Relaxed structures: P4/nmm BaHI(001) on F-43m AlAs(110)

6 cells of BaHI(001) on 6 of AlAs(110), with [100] along [1-1-1]; the film is strained by +4.1% and −1.8% in the plane and −0.9% along its normal. The learned potential PET-MAD placed the film on the substrate, for up to three pairs of terminations. DFT then relaxed up to 6 Å on each side of the interface, with the rest of the substrate held and the rest of the film rigid, and the same atoms of each slab alone.

The interface (54 Al, 54 As, 36 Ba, 36 H and 36 I atoms), relaxed in r2SCAN+rVV10:
216
Lattice="8.0146 5.6672 0 -8.0146 11.3344 0 0 0 53.76" pbc="T T F"
As -2.008 4.08 6.797
As 2 4.08 6.797
As -6.015 9.747 6.797
As -2.008 9.747 6.797
As 2 9.747 6.797
As -2.008 15.415 6.797
Al -0.003 5.238 7.477
Al 4.004 5.238 7.477
Al -4.011 10.906 7.477
Al -0.003 10.905 7.477
Al 4.004 10.905 7.477
Al -0.003 16.573 7.477
Al -2.003 2.849 8.919
Al 2.004 2.849 8.919
Al -6.01 8.516 8.919
Al -2.003 8.516 8.919
Al 2.004 8.516 8.919
Al -2.003 14.183 8.919
As -0.001 1.425 9.033
As -4.008 7.093 9.033
As -0.001 7.093 9.033
As 4.007 7.093 9.033
As -4.008 12.76 9.033
As -0.001 12.76 9.033
As -2.003 4.222 10.996
As 2.005 4.222 10.996
Al 0.002 5.652 11.036
Al 4.009 5.652 11.036
As -6.01 9.889 10.996
As -2.003 9.889 10.996
As 2.004 9.889 10.996
Al -4.006 11.32 11.036
Al 0.002 11.32 11.036
Al 4.009 11.32 11.036
As -2.003 15.557 10.996
Al 0.001 16.987 11.036
As 0 1.417 13.018
Al -2.004 2.834 13.018
Al 2.004 2.834 13.018
As -4.007 7.084 13.018
As 0 7.084 13.018
As 4.007 7.084 13.018
Al -6.011 8.501 13.018
Al -2.004 8.501 13.018
Al 2.004 8.501 13.018
As -4.007 12.751 13.018
As 0 12.751 13.018
Al -2.004 14.168 13.018
Al 0 0 15.022
As -2.004 4.25 15.022
As 2.004 4.25 15.022
As 6.011 4.25 15.022
Al -4.007 5.667 15.022
Al 0 5.667 15.022
Al 4.007 5.667 15.022
As -6.011 9.918 15.022
As -2.004 9.918 15.022
As 2.004 9.918 15.022
Al -4.007 11.334 15.022
Al 0 11.334 15.022
As 0 1.417 17.026
Al -2.004 2.834 17.026
Al 2.004 2.834 17.026
As -4.007 7.084 17.026
As 0 7.084 17.026
As 4.007 7.084 17.026
Al -6.011 8.501 17.026
Al -2.004 8.501 17.026
Al 2.004 8.501 17.026
As -4.007 12.751 17.026
As 0 12.751 17.026
Al -2.004 14.168 17.026
Al -3.999 5.657 19.009
Al -0.003 5.659 19.017
Al 4.009 5.657 19.02
As -6.01 9.905 19.034
As 2.004 9.902 19.033
Al -4.002 11.329 19.018
Al -0.007 11.321 19.007
As -2.005 15.562 19.046
Al -0.003 16.995 19.011
As -2.002 4.222 19.054
As 2.004 4.231 19.052
As -2.004 9.887 19.063
As 0.005 1.439 21.017
As -4 7.11 21.009
As 0.004 7.089 21.038
As 4.005 7.089 21.035
As -4.009 12.762 21.036
As -0.009 12.764 21.008
Al -2.013 2.848 21.126
Al 2.009 2.861 21.123
Al -1.995 8.524 21.148
Al 2.014 8.519 21.083
Al -2.008 14.198 21.118
Al 1.996 14.177 21.076
Al 0.008 16.576 22.549
Al 0 5.238 22.606
Al -4.018 10.916 22.604
Al 0.012 10.935 22.583
Al 4.01 10.934 22.561
Al 3.999 5.324 22.701
As -6.022 9.708 23.21
As 2.018 9.746 23.2
As -1.999 15.442 23.232
As -2.023 4.086 23.255
As 2.008 4.072 23.267
As -1.993 9.78 23.284
I 3.886 6.351 26.202
I -2.851 7.202 26.409
I -0.121 3.469 26.616
I -5.447 11.122 26.587
I -1.435 13.811 26.6
I 1.142 10.119 26.692
Ba 3.223 3.045 27.81
Ba 7.198 5.842 27.835
Ba 0.522 6.785 27.835
Ba 4.536 9.614 27.789
Ba -2.159 10.548 27.855
Ba 1.882 13.414 27.857
H 5.186 4.476 29.107
H 1.919 4.947 29.11
H -1.482 5.382 29.134
H 5.823 7.703 29.109
H 2.56 8.16 29.111
H -0.847 8.631 29.135
H -4.141 9.137 29.139
H 3.225 11.511 29.133
H -3.477 12.476 29.146
H 0.541 15.313 29.131
H 1.194 1.599 29.159
H -0.136 11.989 29.193
Ba -0.139 3.485 30.41
Ba -2.816 7.25 30.449
Ba 1.2 10.092 30.415
Ba -5.476 11.055 30.428
Ba -1.475 13.875 30.418
Ba 3.871 6.323 30.487
I 3.201 3.013 31.703
I 7.209 5.846 31.703
I 0.53 6.791 31.703
I 4.537 9.625 31.703
I -2.142 10.569 31.703
I 1.865 13.403 31.703
I -0.139 3.484 34.147
I 3.869 6.318 34.147
I -2.81 7.262 34.147
I 1.197 10.096 34.147
I -5.482 11.04 34.147
I -1.475 13.874 34.147
Ba 3.201 3.012 35.417
Ba 7.208 5.846 35.417
Ba 0.529 6.79 35.417
Ba 4.536 9.624 35.417
Ba -2.143 10.569 35.417
Ba 1.865 13.402 35.417
H 1.195 1.597 36.742
H 5.202 4.431 36.742
H 1.867 4.902 36.734
H -1.477 5.376 36.742
H 5.874 7.736 36.734
H 2.531 8.209 36.742
H -0.805 8.681 36.734
H -4.148 9.154 36.742
H 3.203 11.514 36.734
H -0.141 11.987 36.742
H -3.476 12.459 36.734
H 0.531 15.292 36.734
Ba -0.138 3.487 38.06
Ba 3.869 6.32 38.06
Ba -2.81 7.265 38.06
Ba 1.198 10.098 38.06
Ba -5.481 11.043 38.06
Ba -1.474 13.877 38.06
I 3.201 3.013 39.33
I 7.209 5.846 39.33
I 0.53 6.791 39.33
I 4.537 9.625 39.33
I -2.142 10.569 39.33
I 1.865 13.403 39.33
I -0.139 3.484 41.773
I 3.869 6.318 41.773
I -2.81 7.262 41.773
I 1.197 10.096 41.773
I -5.482 11.04 41.773
I -1.475 13.874 41.773
Ba 3.195 3.014 43.015
Ba 7.202 5.847 43.015
Ba 0.524 6.792 43.015
Ba 4.531 9.626 43.015
Ba -2.148 10.57 43.015
Ba 1.859 13.404 43.015
H 1.196 1.599 44.328
H 5.204 4.433 44.328
H 1.86 4.901 44.321
H -1.475 5.377 44.328
H 5.867 7.734 44.321
H 2.532 8.211 44.328
H -0.812 8.679 44.321
H -4.146 9.155 44.328
H 3.195 11.513 44.321
H -0.139 11.989 44.328
H -3.483 12.457 44.321
H 0.524 15.291 44.321
Ba -0.136 3.49 45.608
Ba 3.871 6.323 45.608
Ba -2.807 7.268 45.608
Ba 1.2 10.101 45.608
Ba -5.479 11.046 45.608
Ba -1.472 13.88 45.608
I 3.205 3.014 46.989
I 7.213 5.848 46.989
I 0.534 6.793 46.989
I 4.541 9.626 46.989
I -2.138 10.571 46.989
I 1.87 13.404 46.989

The strained slab of P4/nmm BaHI(001) alone (36 Ba, 36 H and 36 I atoms), relaxed in r2SCAN+rVV10:
108
Lattice="8.0146 5.6672 0 -8.0146 11.3344 0 0 0 33.6" pbc="T T F"
I -0.136 3.488 6.559
I 3.872 6.322 6.558
I -2.808 7.267 6.559
I 1.2 10.1 6.561
I -5.479 11.044 6.56
I -1.471 13.878 6.56
Ba 3.205 3.018 7.906
Ba 7.21 5.851 7.906
Ba 0.533 6.795 7.905
Ba 4.54 9.629 7.906
Ba -2.14 10.573 7.907
Ba 1.869 13.408 7.907
H 1.199 1.599 9.203
H 5.207 4.432 9.203
H 1.867 4.905 9.194
H -1.472 5.376 9.202
H 5.875 7.739 9.194
H 2.536 8.209 9.203
H -0.805 8.682 9.194
H -4.143 9.154 9.203
H 3.203 11.517 9.194
H -0.137 11.988 9.203
H -3.476 12.462 9.194
H 0.531 15.295 9.194
Ba -0.135 3.488 10.49
Ba 3.872 6.322 10.492
Ba -2.806 7.266 10.492
Ba 1.201 10.1 10.488
Ba -5.479 11.045 10.489
Ba -1.471 13.878 10.49
I 3.205 3.014 11.757
I 7.212 5.848 11.757
I 0.533 6.793 11.757
I 4.541 9.626 11.757
I -2.138 10.571 11.757
I 1.869 13.404 11.757
I -0.135 3.486 14.2
I 3.872 6.319 14.2
I -2.807 7.264 14.2
I 1.2 10.097 14.2
I -5.478 11.042 14.2
I -1.471 13.876 14.2
Ba 3.204 3.014 15.47
Ba 7.211 5.847 15.47
Ba 0.533 6.792 15.47
Ba 4.54 9.626 15.47
Ba -2.139 10.57 15.47
Ba 1.868 13.404 15.47
H 1.198 1.599 16.796
H 5.206 4.433 16.796
H 1.87 4.904 16.787
H -1.473 5.377 16.796
H 5.878 7.737 16.787
H 2.534 8.211 16.796
H -0.801 8.682 16.787
H -4.145 9.155 16.796
H 3.206 11.516 16.787
H -0.137 11.989 16.796
H -3.473 12.46 16.787
H 0.535 15.294 16.787
Ba -0.135 3.488 18.113
Ba 3.873 6.322 18.113
Ba -2.806 7.266 18.113
Ba 1.201 10.1 18.113
Ba -5.478 11.045 18.113
Ba -1.47 13.878 18.113
I 3.205 3.014 19.383
I 7.212 5.848 19.383
I 0.533 6.793 19.383
I 4.541 9.626 19.383
I -2.138 10.571 19.383
I 1.869 13.404 19.383
I -0.135 3.486 21.827
I 3.872 6.319 21.827
I -2.807 7.264 21.827
I 1.2 10.097 21.827
I -5.478 11.042 21.827
I -1.471 13.876 21.827
Ba 3.199 3.015 23.068
Ba 7.206 5.849 23.068
Ba 0.527 6.794 23.068
Ba 4.534 9.627 23.068
Ba -2.144 10.572 23.068
Ba 1.863 13.405 23.068
H 1.2 1.601 24.382
H 5.207 4.434 24.382
H 1.863 4.902 24.374
H -1.472 5.379 24.382
H 5.87 7.736 24.374
H 2.536 8.212 24.382
H -0.808 8.681 24.374
H -4.143 9.157 24.382
H 3.199 11.514 24.374
H -0.136 11.99 24.382
H -3.48 12.459 24.374
H 0.527 15.292 24.374
Ba -0.132 3.491 25.662
Ba 3.875 6.325 25.662
Ba -2.804 7.27 25.662
Ba 1.203 10.103 25.662
Ba -5.475 11.048 25.662
Ba -1.468 13.881 25.662
I 3.209 3.016 27.042
I 7.216 5.85 27.042
I 0.537 6.794 27.042
I 4.545 9.628 27.042
I -2.134 10.572 27.042
I 1.873 13.406 27.042
